Relaxed point defects in BiCuPtS3 (P212121)

Each is one defect in a periodic cell, named by the atoms that it adds and removes. Nearby atoms may have rearranged, and its site needn't be the most stable one. Unless it was free, the lattice is the bulk crystal's, which may come from another functional.

One S vacancy (Bi16Cu16Pt16S47, charge +2), relaxed in r2SCAN:
95
Lattice="9.9107 -7.752 0 -9.9107 -7.752 0 0 0 -12.637" pbc="T T T"
Cu 4.824 -10.753 -11.929
Cu -5.071 -10.705 -11.875
Cu -0.121 -10.708 -11.856
Cu -0.138 -2.979 -11.849
S -1.268 -12.639 -11.537
S 3.622 -12.63 -11.511
S -1.312 -8.807 -11.538
S 3.635 -8.817 -11.535
S -1.311 -4.874 -11.506
S 3.646 -4.86 -11.511
S -1.312 -1.075 -11.532
S -6.216 -8.781 -11.439
Bi 0.488 -14.636 -10.99
Bi 0.45 -6.828 -10.967
Bi 5.383 -6.829 -10.989
Bi -4.462 -6.787 -10.936
S -3.634 -10.733 -10.07
S 1.281 -10.713 -10.053
S -3.681 -2.95 -10.075
S 1.291 -2.953 -10.058
Pt -2.467 -12.668 -9.495
Pt 2.425 -12.665 -9.463
Pt -2.454 -8.785 -9.481
Pt 2.496 -8.789 -9.473
Pt 7.458 -8.788 -9.479
Pt -2.52 -4.901 -9.478
Pt 2.45 -4.901 -9.477
Pt -7.433 -8.768 -9.444
S 8.672 -6.85 -8.952
S -6.268 -6.824 -8.862
S -1.311 -6.831 -8.886
S 3.648 -6.834 -8.893
Bi -5.396 -10.708 -7.983
Bi -0.473 -10.685 -7.975
Bi 4.488 -10.697 -7.971
Bi -0.469 -2.982 -7.984
S -3.662 -8.735 -7.451
S 1.289 -12.689 -7.398
S 1.291 -8.737 -7.447
S 6.245 -8.733 -7.445
S -3.655 -4.921 -7.417
S 1.309 -4.931 -7.421
S 6.293 -4.938 -7.438
S 1.261 -0.996 -7.44
Cu 0.072 -14.591 -7.095
Cu -4.845 -6.831 -7.073
Cu 0.115 -6.833 -7.096
Cu 5.066 -6.824 -7.098
Cu -2.383 -12.548 -5.544
Cu 2.554 -12.534 -5.523
Cu -2.382 -4.796 -5.537
Cu 2.579 -4.775 -5.535
S -1.231 -14.454 -5.299
S -1.171 -10.659 -5.178
S -6.156 -10.626 -5.214
S 3.744 -10.631 -5.196
S -6.114 -6.677 -5.199
S -1.166 -6.694 -5.223
S 3.795 -6.68 -5.228
S -1.204 -2.891 -5.19
Bi -7.909 -8.656 -4.695
Bi -2.929 -8.687 -4.674
Bi 6.921 -8.74 -4.687
Bi 2.001 -8.646 -4.68
S 1.217 -12.573 -3.653
S -3.802 -12.521 -3.741
S -3.776 -4.791 -3.725
S 1.157 -4.783 -3.743
Pt -0.076 -14.442 -3.323
Pt -4.943 -10.571 -3.181
Pt 0.052 -10.608 -3.15
Pt 4.963 -10.586 -3.154
Pt -0.041 -6.72 -3.158
Pt 4.91 -6.704 -3.16
Pt 0.031 -2.812 -3.179
Pt -4.999 -6.698 -3.127
S -1.176 -8.684 -2.586
S -6.172 -8.637 -2.601
S 3.755 -8.644 -2.586
S 8.767 -8.603 -2.615
Bi -2.037 -12.536 -1.663
Bi 3.151 -12.318 -1.701
Bi -1.995 -4.81 -1.651
Bi 2.906 -4.831 -1.652
S -3.808 -10.551 -1.118
S 1.179 -10.571 -1.091
S 6.157 -10.515 -1.115
S 1.163 -6.771 -1.12
S -3.767 -6.748 -1.104
S 6.13 -6.743 -1.134
S 1.11 -2.853 -1.086
Cu -2.587 -8.654 -0.783
Cu 2.362 -8.649 -0.774
Cu 7.374 -8.603 -0.793
Cu -7.125 -9.222 -0.712

One S vacancy (Bi16Cu16Pt16S47, charge -2), loosely relaxed in r2SCAN:
95
Lattice="9.9107 -7.752 0 -9.9107 -7.752 0 0 0 -12.637" pbc="T T T"
Cu 4.751 -10.788 -11.857
Cu -5.041 -10.712 -11.863
Cu -0.103 -10.729 -11.885
Cu -0.096 -2.972 -11.861
S 3.55 -12.654 -11.501
S -1.285 -12.628 -11.515
S -6.265 -8.829 -11.499
S -1.303 -8.827 -11.52
S 3.644 -8.829 -11.52
S -1.269 -4.883 -11.508
S 3.68 -4.871 -11.499
S -1.311 -1.079 -11.539
Bi 0.476 -14.598 -11.07
Bi 0.474 -6.863 -10.981
Bi 5.446 -6.851 -10.988
Bi -4.589 -6.739 -10.989
S -3.65 -2.978 -10.107
S -3.643 -10.721 -10.048
S 1.299 -10.718 -10.045
S 1.305 -2.971 -10.047
Pt -2.494 -12.684 -9.479
Pt -2.426 -8.801 -9.456
Pt 2.507 -8.788 -9.459
Pt 7.464 -8.797 -9.484
Pt -2.485 -4.916 -9.484
Pt 2.464 -4.919 -9.471
Pt 2.46 -12.658 -9.423
Pt -7.404 -8.802 -9.437
S 8.627 -6.852 -8.887
S -6.268 -6.845 -8.854
S -1.281 -6.843 -8.888
S 3.681 -6.84 -8.888
Bi 4.505 -10.688 -8.034
Bi -0.449 -2.967 -7.956
Bi -5.396 -10.71 -7.943
Bi -0.472 -10.689 -7.935
S 6.271 -8.747 -7.453
S 1.289 -12.687 -7.356
S -8.624 -8.748 -7.403
S -3.649 -8.74 -7.442
S 1.304 -8.747 -7.417
S -3.63 -4.926 -7.426
S 1.336 -4.946 -7.404
S 6.31 -4.942 -7.402
Cu 0.093 -14.603 -7.056
Cu -4.825 -6.824 -7.092
Cu 0.122 -6.841 -7.08
Cu 5.096 -6.838 -7.085
Cu 2.895 -12.539 -5.808
Cu -2.307 -12.516 -5.531
Cu -2.371 -4.786 -5.535
Cu 2.632 -4.795 -5.532
S -6.158 -10.619 -5.173
S -1.145 -10.601 -5.18
S 3.804 -10.606 -5.218
S -6.095 -6.731 -5.206
S -1.151 -6.684 -5.206
S 3.827 -6.703 -5.209
S -1.182 -2.894 -5.188
S -1.083 -14.415 -5.112
Bi 1.958 -8.707 -4.583
Bi -7.974 -8.645 -4.559
Bi -2.967 -8.639 -4.617
Bi 6.99 -8.649 -4.618
S -3.737 -12.529 -3.735
S -3.77 -4.796 -3.73
S 1.224 -4.803 -3.729
Pt -4.918 -10.59 -3.154
Pt 5.008 -10.589 -3.179
Pt 0.073 -10.474 -3.164
Pt 0.023 -2.878 -3.151
Pt -4.947 -6.732 -3.148
Pt -0.03 -6.693 -3.129
Pt 4.974 -6.712 -3.149
Pt 0.031 -14.499 -3.021
Bi 1.92 -12.491 -2.992
S -6.123 -8.665 -2.56
S 3.814 -8.666 -2.586
S -1.277 -8.564 -2.53
S -1.234 -1.013 -2.528
Bi -1.9 -12.544 -1.71
Bi -2.042 -4.794 -1.638
Bi 2.982 -4.804 -1.647
S -3.767 -10.564 -1.094
S 1.19 -10.614 -1.1
S 6.04 -10.622 -1.077
S 1.224 -6.784 -1.117
S 6.198 -6.762 -1.12
S -3.832 -6.711 -1.082
S 1.179 -2.839 -1.095
S 1.261 -14.495 -1.033
Cu 2.41 -8.713 -0.79
Cu -7.514 -8.664 -0.747
Cu 7.261 -8.726 -0.744
Cu -2.646 -8.608 -0.706

One S vacancy (Bi16Cu16Pt16S47, charge +1, atomic moments summing to 0.7 μB), loosely relaxed in r2SCAN:
95
Lattice="9.9107 -7.752 0 -9.9107 -7.752 0 0 0 -12.637" pbc="T T T"
Cu 4.806 -10.768 -11.881
Cu -5.069 -10.703 -11.894
Cu -0.118 -10.708 -11.869
Cu -0.135 -2.983 -11.859
S -1.273 -12.63 -11.552
S 3.611 -12.642 -11.495
S -1.315 -8.811 -11.542
S 3.632 -8.826 -11.537
S -1.311 -4.875 -11.503
S 3.649 -4.856 -11.51
S -1.314 -1.082 -11.547
S -6.217 -8.784 -11.437
Bi 0.478 -14.628 -11.055
Bi 0.449 -6.838 -10.965
Bi 5.388 -6.833 -10.992
Bi -4.476 -6.773 -10.934
S -3.64 -10.73 -10.077
S 1.282 -10.714 -10.059
S 1.284 -2.951 -10.06
S -3.666 -2.947 -10.065
Pt -2.474 -12.672 -9.512
Pt 2.415 -12.672 -9.46
Pt -2.452 -8.79 -9.481
Pt 2.497 -8.788 -9.475
Pt 7.468 -8.774 -9.489
Pt -2.515 -4.903 -9.471
Pt 2.444 -4.9 -9.477
Pt -7.443 -8.765 -9.443
S 8.69 -6.84 -8.97
S -6.272 -6.826 -8.856
S -1.311 -6.836 -8.882
S 3.65 -6.833 -8.893
Bi -5.412 -10.707 -7.988
Bi -0.471 -10.699 -7.974
Bi 4.496 -10.695 -7.972
Bi -0.465 -2.97 -7.972
S -3.665 -8.739 -7.454
S 1.292 -12.685 -7.392
S 1.291 -8.742 -7.447
S 6.267 -8.731 -7.441
S -3.651 -4.925 -7.41
S 1.308 -4.933 -7.417
S 6.283 -4.939 -7.45
S 1.26 -0.986 -7.427
Cu 0.074 -14.587 -7.094
Cu -4.841 -6.835 -7.074
Cu 0.115 -6.838 -7.092
Cu 5.068 -6.832 -7.097
Cu -2.387 -12.545 -5.559
Cu 2.58 -12.527 -5.536
Cu -2.371 -4.785 -5.533
Cu 2.582 -4.773 -5.534
S -1.21 -14.432 -5.274
S -6.175 -10.612 -5.214
S -1.193 -10.647 -5.192
S 3.757 -10.622 -5.204
S -6.111 -6.678 -5.198
S -1.16 -6.689 -5.217
S 3.798 -6.681 -5.225
S -1.192 -2.88 -5.189
Bi -2.942 -8.672 -4.676
Bi 2.004 -8.652 -4.678
Bi 6.966 -8.694 -4.652
Bi -7.942 -8.625 -4.654
S -3.795 -12.516 -3.751
S 1.212 -12.533 -3.699
S -3.775 -4.782 -3.727
S 1.166 -4.78 -3.739
Pt -0.012 -14.426 -3.227
Pt -4.948 -10.571 -3.187
Pt 0.027 -10.583 -3.167
Pt -0.033 -6.711 -3.151
Pt 4.928 -6.702 -3.161
Pt 0.021 -2.821 -3.168
Pt 4.929 -10.611 -3.134
Pt -4.978 -6.699 -3.13
S -1.188 -8.663 -2.587
S -6.164 -8.634 -2.599
S 3.763 -8.642 -2.589
S 8.789 -8.601 -2.577
Bi 3.042 -12.419 -1.754
Bi -1.995 -12.572 -1.694
Bi 2.925 -4.836 -1.654
Bi -2.014 -4.802 -1.642
S -3.796 -10.569 -1.131
S 1.17 -10.571 -1.108
S 6.115 -10.547 -1.09
S -3.768 -6.752 -1.098
S 1.171 -6.772 -1.115
S 6.146 -6.756 -1.135
S 1.125 -2.865 -1.091
Cu -2.595 -8.662 -0.786
Cu 2.366 -8.655 -0.78
Cu 7.347 -8.642 -0.795
Cu -7.133 -9.207 -0.715

One S vacancy (Bi16Cu16Pt16S47, charge -1, atomic moments summing to 0.8 μB), loosely relaxed in r2SCAN:
95
Lattice="9.9107 -7.752 0 -9.9107 -7.752 0 0 0 -12.637" pbc="T T T"
Cu 4.769 -10.78 -11.863
Cu -5.05 -10.708 -11.861
Cu -0.108 -10.731 -11.864
Cu -0.097 -2.969 -11.863
S -1.297 -12.625 -11.508
S 3.56 -12.65 -11.518
S -6.268 -8.818 -11.513
S -1.296 -8.82 -11.526
S 3.647 -8.828 -11.519
S -1.269 -4.878 -11.508
S 3.676 -4.866 -11.496
S -1.305 -1.066 -11.546
Bi 0.472 -14.574 -11.031
Bi 0.48 -6.85 -10.975
Bi 5.434 -6.845 -10.981
Bi -4.582 -6.738 -10.991
S -3.646 -2.973 -10.104
S -3.646 -10.721 -10.049
S 1.299 -10.717 -10.035
S 1.303 -2.967 -10.05
Pt -2.499 -12.68 -9.469
Pt -2.426 -8.804 -9.462
Pt 2.511 -8.788 -9.458
Pt 7.471 -8.792 -9.486
Pt -2.486 -4.915 -9.484
Pt 2.463 -4.914 -9.469
Pt 2.466 -12.66 -9.438
Pt -7.404 -8.797 -9.448
S -6.261 -6.845 -8.862
S -1.283 -6.845 -8.892
S 3.675 -6.839 -8.886
S 8.632 -6.847 -8.887
Bi -5.398 -10.713 -7.951
Bi 4.508 -10.695 -8.038
Bi -0.446 -2.97 -7.957
Bi -0.468 -10.697 -7.924
S 6.269 -8.749 -7.456
S 1.29 -12.694 -7.373
S -8.617 -8.748 -7.411
S -3.648 -8.738 -7.448
S 1.306 -8.745 -7.418
S -3.631 -4.928 -7.427
S 1.329 -4.946 -7.406
S 6.294 -4.947 -7.4
Cu 0.097 -14.607 -7.055
Cu -4.827 -6.826 -7.088
Cu 0.118 -6.842 -7.082
Cu 5.085 -6.848 -7.081
Cu 2.869 -12.546 -5.805
Cu -2.335 -12.52 -5.526
Cu -2.375 -4.784 -5.538
Cu 2.615 -4.794 -5.53
S -6.156 -10.63 -5.174
S 3.765 -10.624 -5.189
S -6.101 -6.726 -5.204
S -1.149 -6.681 -5.206
S 3.811 -6.703 -5.207
S -1.184 -2.894 -5.185
S -1.097 -14.404 -5.129
S -1.132 -10.639 -5.149
Bi 6.995 -8.644 -4.65
Bi -7.953 -8.668 -4.593
Bi -2.941 -8.661 -4.647
Bi 1.963 -8.685 -4.604
S -3.756 -12.536 -3.727
S -3.77 -4.792 -3.73
S 1.216 -4.796 -3.722
Pt -4.921 -10.588 -3.155
Pt 5.005 -10.586 -3.176
Pt -4.929 -6.739 -3.16
Pt 4.963 -6.725 -3.15
Pt 0.05 -10.529 -3.109
Pt -0.032 -6.691 -3.127
Pt 0.013 -2.873 -3.145
Pt -0.003 -14.49 -3.043
Bi 2.024 -12.512 -2.837
S -6.118 -8.661 -2.575
S 3.799 -8.671 -2.584
S -1.242 -8.592 -2.542
S -1.221 -0.986 -2.54
Bi -1.928 -12.545 -1.701
Bi -2.028 -4.794 -1.643
Bi 2.983 -4.795 -1.642
S 1.243 -14.486 -1.072
S -3.774 -10.568 -1.094
S 1.177 -10.593 -1.072
S 6.061 -10.617 -1.086
S 1.222 -6.774 -1.114
S 6.179 -6.765 -1.119
S -3.794 -6.734 -1.106
S 1.179 -2.821 -1.093
Cu 2.407 -8.7 -0.786
Cu 7.271 -8.723 -0.76
Cu -7.512 -8.648 -0.767
Cu -2.615 -8.621 -0.726

One Cu vacancy (Bi16Cu15Pt16S48, charge -1), loosely relaxed in r2SCAN:
95
Lattice="9.9107 -7.752 0 -9.9107 -7.752 0 0 0 -12.637" pbc="T T T"
Cu -5.066 -10.72 -11.873
Cu -0.122 -10.723 -11.86
Cu 4.835 -10.715 -11.863
Cu -0.125 -2.961 -11.858
S -6.256 -8.812 -11.56
S -1.289 -12.634 -11.499
S 3.668 -12.627 -11.534
S -1.319 -8.816 -11.546
S 3.644 -8.809 -11.545
S -1.304 -4.867 -11.515
S 3.668 -4.874 -11.517
S -1.311 -1.05 -11.522
Bi -4.484 -6.841 -10.997
Bi 0.451 -6.838 -10.983
Bi 5.441 -6.842 -10.969
Bi 0.441 -14.591 -10.869
S -3.655 -10.72 -10.073
S 1.313 -10.711 -10.077
S -3.664 -2.955 -10.062
S 1.312 -2.965 -10.078
Pt -2.512 -12.684 -9.482
Pt 2.478 -12.652 -9.492
Pt -7.379 -8.797 -9.488
Pt -2.467 -8.781 -9.492
Pt 2.512 -8.783 -9.482
Pt 7.448 -8.765 -9.472
Pt -2.516 -4.911 -9.487
Pt 2.462 -4.913 -9.487
S -6.233 -6.837 -8.908
S -1.304 -6.838 -8.899
S 3.667 -6.838 -8.896
S 8.61 -6.835 -8.816
Bi -5.414 -10.72 -7.997
Bi 4.494 -10.715 -7.978
Bi -0.393 -10.779 -7.949
Bi -0.398 -2.894 -7.941
S 1.321 -12.707 -7.457
S -8.607 -8.705 -7.49
S -3.658 -8.75 -7.457
S 1.305 -8.738 -7.447
S 6.25 -8.742 -7.439
S -3.636 -4.934 -7.421
S 1.32 -4.941 -7.426
S 6.272 -4.94 -7.417
Cu -4.828 -6.843 -7.102
Cu 0.113 -6.84 -7.098
Cu 5.074 -6.839 -7.092
Cu 2.555 -12.54 -5.572
Cu -2.336 -12.595 -5.539
Cu -2.372 -4.781 -5.537
Cu 2.583 -4.786 -5.545
S -1.117 -14.481 -5.218
S -1.198 -10.657 -5.193
S -6.158 -10.631 -5.215
S 3.748 -10.648 -5.19
S -6.12 -6.689 -5.241
S -1.156 -6.691 -5.221
S 3.798 -6.692 -5.217
S -1.188 -2.885 -5.193
Bi -7.929 -8.655 -4.749
Bi -2.948 -8.675 -4.681
Bi 2.008 -8.673 -4.672
Bi 7.002 -8.602 -4.673
S 1.168 -12.55 -3.74
S -3.771 -12.539 -3.748
S -3.783 -4.785 -3.741
S 1.185 -4.787 -3.735
Pt -4.952 -10.594 -3.18
Pt 0.009 -10.602 -3.166
Pt 4.953 -10.604 -3.159
Pt -4.988 -6.72 -3.176
Pt -0.024 -6.711 -3.154
Pt 4.932 -6.711 -3.151
Pt 0.017 -2.846 -3.163
Pt -0.054 -14.459 -3.126
S -6.161 -8.662 -2.615
S -1.183 -8.664 -2.595
S 3.772 -8.664 -2.59
S -1.177 -0.922 -2.572
Bi -2.01 -12.555 -1.657
Bi 2.926 -12.563 -1.654
Bi -2.024 -4.789 -1.66
Bi 2.942 -4.785 -1.648
S 1.18 -14.508 -1.095
S -3.808 -10.566 -1.119
S 1.151 -10.569 -1.102
S 6.105 -10.568 -1.103
S -3.768 -6.768 -1.149
S 1.191 -6.761 -1.126
S 6.152 -6.768 -1.125
S 1.152 -2.813 -1.098
Cu -7.544 -8.654 -0.794
Cu -2.589 -8.665 -0.791
Cu 2.369 -8.662 -0.788
Cu 7.331 -8.667 -0.775

One Bi vacancy (Bi15Cu16Pt16S48, charge -3), relaxed in r2SCAN:
95
Lattice="9.9107 -7.752 0 -9.9107 -7.752 0 0 0 -12.637" pbc="T T T"
Cu -0.166 -10.784 -11.879
Cu -5.114 -10.676 -11.865
Cu 4.845 -10.733 -11.873
Cu -0.179 -2.901 -11.87
S -1.284 -12.695 -11.541
S 3.658 -12.63 -11.503
S -6.311 -8.778 -11.539
S -1.302 -8.825 -11.528
S 3.667 -8.816 -11.546
S 8.65 -8.736 -11.544
S -1.266 -4.877 -11.506
S 3.692 -4.875 -11.522
Bi 0.479 -6.857 -10.963
Bi 5.531 -6.861 -10.951
Bi -4.512 -6.844 -10.975
S -3.68 -10.702 -10.079
S 1.304 -10.741 -10.089
S -3.636 -2.968 -10.083
S 1.309 -2.952 -10.087
Pt -2.515 -12.675 -9.53
Pt 2.508 -12.643 -9.456
Pt -7.371 -8.804 -9.45
Pt -2.457 -8.79 -9.476
Pt 2.505 -8.798 -9.499
Pt 7.489 -8.765 -9.516
Pt -2.491 -4.92 -9.486
Pt 2.468 -4.913 -9.499
S 8.684 -6.821 -9.003
S 3.675 -6.851 -8.907
S -6.25 -6.841 -8.89
S -1.289 -6.848 -8.888
Bi -0.457 -10.78 -8.024
Bi -5.431 -10.725 -8.003
Bi 4.498 -10.709 -8.036
Bi -0.468 -2.894 -8.036
S 1.281 -8.766 -7.471
S 6.272 -8.735 -7.452
S 1.334 -12.698 -7.419
S -3.659 -8.754 -7.441
S -8.603 -8.742 -7.435
S -3.633 -4.938 -7.424
S 1.308 -4.926 -7.443
S 6.283 -4.946 -7.439
Cu 0.085 -14.591 -7.175
Cu -4.834 -6.844 -7.097
Cu 0.13 -6.842 -7.095
Cu 5.071 -6.841 -7.092
Cu 2.57 -4.782 -5.551
Cu -2.388 -12.554 -5.526
Cu 2.59 -12.538 -5.535
Cu -2.367 -4.785 -5.539
S -1.149 -14.454 -5.247
S -1.191 -10.65 -5.205
S -6.165 -10.628 -5.186
S 3.77 -10.641 -5.215
S -6.106 -6.692 -5.219
S -1.146 -6.694 -5.219
S 3.793 -6.688 -5.223
S -1.191 -2.879 -5.208
Bi -2.944 -8.688 -4.671
Bi 2.013 -8.684 -4.682
Bi 6.961 -8.645 -4.696
Bi -7.934 -8.645 -4.645
S -3.779 -12.541 -3.712
S 1.18 -12.548 -3.742
S -3.767 -4.793 -3.732
S 1.184 -4.79 -3.728
Pt 0.005 -14.492 -3.172
Pt -4.944 -10.588 -3.161
Pt 0.04 -10.592 -3.175
Pt 4.983 -10.595 -3.184
Pt -4.97 -6.724 -3.152
Pt 0.014 -2.839 -3.165
Pt -0.015 -6.721 -3.147
Pt 4.919 -6.71 -3.147
S -6.159 -8.654 -2.561
S -1.176 -8.674 -2.586
S 3.762 -8.678 -2.599
S 8.716 -8.664 -2.58
Bi 2.866 -12.643 -1.615
Bi -2.014 -4.76 -1.636
Bi 2.963 -4.768 -1.637
Bi -2.003 -12.542 -1.437
S 1.098 -14.478 -1.082
S -3.82 -10.552 -1.093
S 1.148 -10.571 -1.093
S 6.102 -10.554 -1.119
S -3.749 -6.763 -1.125
S 1.207 -6.763 -1.12
S 6.137 -6.788 -1.123
S 1.139 -2.8 -1.092
Cu -2.571 -8.666 -0.771
Cu 2.382 -8.675 -0.779
Cu -7.612 -8.601 -0.773
Cu 7.335 -8.67 -0.695

One Bi vacancy (Bi15Cu16Pt16S48, charge -2, atomic moments summing to 0.8 μB), loosely relaxed in r2SCAN:
95
Lattice="9.9107 -7.752 0 -9.9107 -7.752 0 0 0 -12.637" pbc="T T T"
Cu -0.164 -10.781 -11.881
Cu -5.1 -10.677 -11.866
Cu 4.832 -10.737 -11.868
Cu -0.129 -2.884 -11.86
S -1.286 -12.689 -11.567
S 3.656 -12.636 -11.501
S -6.299 -8.777 -11.536
S -1.292 -8.814 -11.537
S 3.657 -8.817 -11.542
S 8.577 -8.789 -11.528
S 3.684 -4.867 -11.517
S -1.271 -4.834 -11.502
Bi -4.504 -6.84 -10.973
Bi 0.477 -6.831 -10.973
Bi 5.493 -6.842 -10.957
S -3.657 -10.713 -10.083
S 1.304 -10.736 -10.087
S -3.669 -2.974 -10.066
S 1.325 -2.947 -10.065
Pt -2.497 -12.702 -9.55
Pt 2.491 -12.653 -9.462
Pt -7.38 -8.782 -9.458
Pt -2.445 -8.788 -9.485
Pt 2.499 -8.794 -9.496
Pt 7.449 -8.793 -9.49
Pt -2.497 -4.908 -9.483
Pt 2.463 -4.913 -9.491
S 8.691 -6.851 -9.044
S -6.236 -6.835 -8.885
S -1.289 -6.838 -8.898
S 3.668 -6.847 -8.903
Bi -0.454 -10.765 -8.015
Bi -5.415 -10.717 -8.011
Bi 4.466 -10.746 -8.006
Bi -0.443 -2.905 -8
S 1.283 -8.76 -7.465
S 6.297 -4.956 -7.455
S 1.332 -12.692 -7.415
S -3.643 -8.755 -7.447
S -8.589 -8.731 -7.429
S 6.252 -8.747 -7.448
S -3.632 -4.942 -7.421
S 1.311 -4.932 -7.432
Cu 0.071 -14.585 -7.199
Cu -4.825 -6.851 -7.087
Cu 0.121 -6.843 -7.096
Cu 5.067 -6.842 -7.089
Cu -2.391 -12.556 -5.531
Cu 2.591 -12.539 -5.533
Cu -2.367 -4.787 -5.537
Cu 2.577 -4.779 -5.548
S -1.152 -14.456 -5.262
S -1.19 -10.655 -5.206
S -6.156 -10.626 -5.193
S 3.773 -10.642 -5.196
S -6.099 -6.691 -5.215
S -1.147 -6.695 -5.217
S 3.793 -6.691 -5.224
S -1.191 -2.884 -5.205
Bi -2.943 -8.69 -4.673
Bi 2.006 -8.687 -4.675
Bi 6.965 -8.647 -4.705
Bi -7.918 -8.645 -4.639
S -3.783 -12.537 -3.72
S 1.18 -12.549 -3.742
S -3.764 -4.783 -3.727
S 1.187 -4.785 -3.731
Pt 0.008 -14.492 -3.183
Pt -4.95 -10.587 -3.162
Pt 0.028 -10.599 -3.171
Pt 4.985 -10.587 -3.17
Pt 4.918 -6.709 -3.154
Pt 0.003 -2.845 -3.161
Pt -4.964 -6.714 -3.148
Pt -0.016 -6.714 -3.147
S -1.171 -8.671 -2.589
S 3.763 -8.672 -2.593
S 8.722 -8.662 -2.588
S -6.145 -8.646 -2.556
Bi 2.861 -12.649 -1.613
Bi -2.003 -4.773 -1.647
Bi 2.964 -4.78 -1.646
Bi -2.008 -12.535 -1.465
S 1.09 -14.484 -1.091
S -3.818 -10.551 -1.098
S 1.148 -10.575 -1.096
S 6.101 -10.555 -1.101
S -3.738 -6.759 -1.124
S 1.207 -6.763 -1.121
S 6.13 -6.781 -1.13
S 1.153 -2.797 -1.104
Cu -2.567 -8.669 -0.773
Cu 2.378 -8.676 -0.778
Cu -7.598 -8.596 -0.771
Cu 7.329 -8.67 -0.701

One Pt vacancy (Bi16Cu16Pt15S48, charge -2), loosely relaxed in r2SCAN:
95
Lattice="9.9107 -7.752 0 -9.9107 -7.752 0 0 0 -12.637" pbc="T T T"
Cu -5.056 -10.716 -11.9
Cu 4.83 -10.726 -11.861
Cu -0.116 -2.971 -11.874
Cu -0.077 -10.711 -11.821
S -1.312 -8.813 -11.576
S -1.288 -12.601 -11.503
S 3.644 -12.625 -11.485
S -6.268 -8.821 -11.542
S 3.675 -8.794 -11.526
S -1.295 -4.874 -11.51
S 3.673 -4.864 -11.516
S -1.322 -1.069 -11.529
Bi 0.459 -14.582 -10.991
Bi 0.456 -6.866 -11.002
Bi -4.518 -6.817 -10.978
Bi 5.448 -6.818 -10.949
S -3.664 -10.715 -10.088
S -3.676 -2.972 -10.06
S 1.292 -2.967 -10.073
S 1.341 -10.703 -10.039
Pt -2.513 -12.668 -9.481
Pt -7.42 -8.787 -9.486
Pt -2.459 -8.784 -9.511
Pt 2.526 -8.774 -9.466
Pt 7.439 -8.792 -9.472
Pt -2.5 -4.911 -9.476
Pt 2.457 -4.906 -9.489
Pt 2.46 -12.658 -9.441
S -6.263 -6.851 -8.872
S -1.297 -6.843 -8.901
S 3.677 -6.817 -8.889
S 8.603 -6.845 -8.892
Bi -5.398 -10.687 -7.98
Bi -0.545 -10.715 -7.977
Bi 4.459 -10.74 -7.973
Bi -0.47 -2.966 -7.985
S -8.624 -8.752 -7.452
S -3.648 -8.741 -7.483
S 1.295 -8.736 -7.455
S 1.285 -12.683 -7.4
S 6.23 -8.755 -7.441
S -3.646 -4.95 -7.42
S 1.317 -4.933 -7.428
S 6.269 -4.936 -7.411
Cu 0.115 -14.599 -7.094
Cu -4.821 -6.859 -7.092
Cu 0.125 -6.839 -7.098
Cu 5.072 -6.842 -7.085
Cu 2.585 -4.781 -5.551
Cu 2.498 -12.607 -5.461
Cu -2.31 -12.485 -5.539
Cu -2.386 -4.796 -5.536
S -1.048 -10.628 -5.337
S -1.177 -14.473 -5.229
S 3.706 -10.681 -5.182
S -6.139 -10.637 -5.207
S -6.082 -6.71 -5.227
S -1.135 -6.675 -5.22
S 3.778 -6.715 -5.212
S -1.199 -2.896 -5.209
Bi 1.984 -8.671 -4.688
Bi 6.939 -8.686 -4.661
Bi -7.894 -8.642 -4.657
Bi -2.759 -8.771 -4.619
S 1.06 -12.576 -3.717
S -3.735 -12.519 -3.744
S -3.79 -4.796 -3.735
S 1.207 -4.773 -3.735
Pt -0.044 -14.532 -3.16
Pt -4.923 -10.591 -3.174
Pt 4.961 -10.593 -3.175
Pt -4.966 -6.729 -3.158
Pt 4.96 -6.709 -3.166
Pt 0.006 -2.858 -3.173
Pt -0.02 -6.681 -3.141
S -6.132 -8.663 -2.589
S -1.097 -8.666 -2.608
S 3.779 -8.65 -2.59
S -1.219 -0.96 -2.589
Bi 2.737 -12.406 -1.71
Bi -2.04 -4.824 -1.655
Bi 2.96 -4.767 -1.659
Bi -1.962 -12.527 -1.649
S 1.147 -14.535 -1.111
S 6.09 -10.576 -1.102
S -3.766 -10.542 -1.122
S 1.138 -10.515 -1.06
S -3.817 -6.744 -1.094
S 1.217 -6.743 -1.119
S 6.203 -6.73 -1.144
S 1.15 -2.808 -1.111
Cu -2.539 -8.605 -0.866
Cu 2.376 -8.669 -0.766
Cu 7.319 -8.676 -0.769
Cu -7.536 -8.649 -0.781
